Relaxed crystal structures

MgTa3Ru4 (Pmmm), relaxed in r2SCAN:
{"group": "Pmmm", "cell": {"a": 3.146, "b": 4.445, "c": 8.823}, "sites": [["Mg", "1a", 0, 0, 0], ["Ta", "1c", 0, 0, 0.5], ["Ta", "2r", 0, 0.5, 0.241], ["Ru", "1f", 0.5, 0.5, 0], ["Ru", "1h", 0.5, 0.5, 0.5], ["Ru", "2s", 0.5, 0, 0.2567]]}

Ho4NiRh3 (Pmmm), relaxed in r2SCAN:
{"group": "Pmmm", "cell": {"a": 3.347, "b": 4.781, "c": 9.564}, "sites": [["Ho", "1a", 0, 0, 0], ["Ho", "1c", 0, 0, 0.5], ["Ho", "2r", 0, 0.5, 0.2473], ["Ni", "1f", 0.5, 0.5, 0], ["Rh", "1h", 0.5, 0.5, 0.5], ["Rh", "2s", 0.5, 0, 0.2499]]}

UZr3Tc4 (Pmmm), relaxed in r2SCAN:
{"group": "Pmmm", "cell": {"a": 3.311, "b": 4.801, "c": 8.999}, "sites": [["U", "1a", 0, 0, 0], ["Zr", "1c", 0, 0, 0.5], ["Zr", "2r", 0, 0.5, 0.2569], ["Tc", "1f", 0.5, 0.5, 0], ["Tc", "1h", 0.5, 0.5, 0.5], ["Tc", "2s", 0.5, 0, 0.2275]]}

NiRu3Ga4 (Pmmm), relaxed in r2SCAN:
{"group": "Pmmm", "cell": {"a": 3.043, "b": 4.147, "c": 8.336}, "sites": [["Ni", "1a", 0, 0, 0], ["Ru", "1c", 0, 0, 0.5], ["Ru", "2r", 0, 0.5, 0.238], ["Ga", "1f", 0.5, 0.5, 0], ["Ga", "1h", 0.5, 0.5, 0.5], ["Ga", "2s", 0.5, 0, 0.2491]]}

Ta4Mn3Os (Pmmm), relaxed in r2SCAN:
{"group": "Pmmm", "cell": {"a": 3.078, "b": 4.376, "c": 8.686}, "sites": [["Ta", "1a", 0, 0, 0], ["Ta", "1c", 0, 0, 0.5], ["Ta", "2r", 0, 0.5, 0.2398], ["Mn", "1f", 0.5, 0.5, 0], ["Mn", "2s", 0.5, 0, 0.2497], ["Os", "1h", 0.5, 0.5, 0.5]]}

Ta4Fe3Os (Pmmm), no spin, relaxed in r2SCAN:
{"group": "Pmmm", "cell": {"a": 3.023, "b": 4.379, "c": 8.767}, "sites": [["Ta", "1a", 0, 0, 0], ["Ta", "1c", 0, 0, 0.5], ["Ta", "2r", 0, 0.5, 0.2351], ["Fe", "1f", 0.5, 0.5, 0], ["Fe", "2s", 0.5, 0, 0.2651], ["Os", "1h", 0.5, 0.5, 0.5]]}

Ta4Cr3Os (Pmmm), no spin, relaxed in r2SCAN:
{"group": "Pmmm", "cell": {"a": 3.101, "b": 4.417, "c": 8.758}, "sites": [["Ta", "1a", 0, 0, 0], ["Ta", "1c", 0, 0, 0.5], ["Ta", "2r", 0, 0.5, 0.2431], ["Cr", "1f", 0.5, 0.5, 0], ["Cr", "2s", 0.5, 0, 0.2498], ["Os", "1h", 0.5, 0.5, 0.5]]}

V4Mn3Os (Pmmm), relaxed in r2SCAN:
{"group": "Pmmm", "cell": {"a": 3, "b": 4.236, "c": 8.495}, "sites": [["V", "1a", 0, 0, 0], ["V", "1c", 0, 0, 0.5], ["V", "2r", 0, 0.5, 0.25], ["Mn", "1f", 0.5, 0.5, 0], ["Mn", "2s", 0.5, 0, 0.2484], ["Os", "1h", 0.5, 0.5, 0.5]]}

V4Mn3Os (Pmmm), no spin, relaxed in r2SCAN:
{"group": "Pmmm", "cell": {"a": 2.9, "b": 4.117, "c": 8.155}, "sites": [["V", "1a", 0, 0, 0], ["V", "1c", 0, 0, 0.5], ["V", "2r", 0, 0.5, 0.2383], ["Mn", "1f", 0.5, 0.5, 0], ["Mn", "2s", 0.5, 0, 0.2478], ["Os", "1h", 0.5, 0.5, 0.5]]}

V4Mn3Os (Pmmm), relaxed in OFR2:
{"group": "Pmmm", "cell": {"a": 2.89, "b": 4.103, "c": 8.13}, "sites": [["V", "1a", 0, 0, 0], ["V", "1c", 0, 0, 0.5], ["V", "2r", 0, 0.5, 0.2385], ["Mn", "1f", 0.5, 0.5, 0], ["Mn", "2s", 0.5, 0, 0.2476], ["Os", "1h", 0.5, 0.5, 0.5]]}
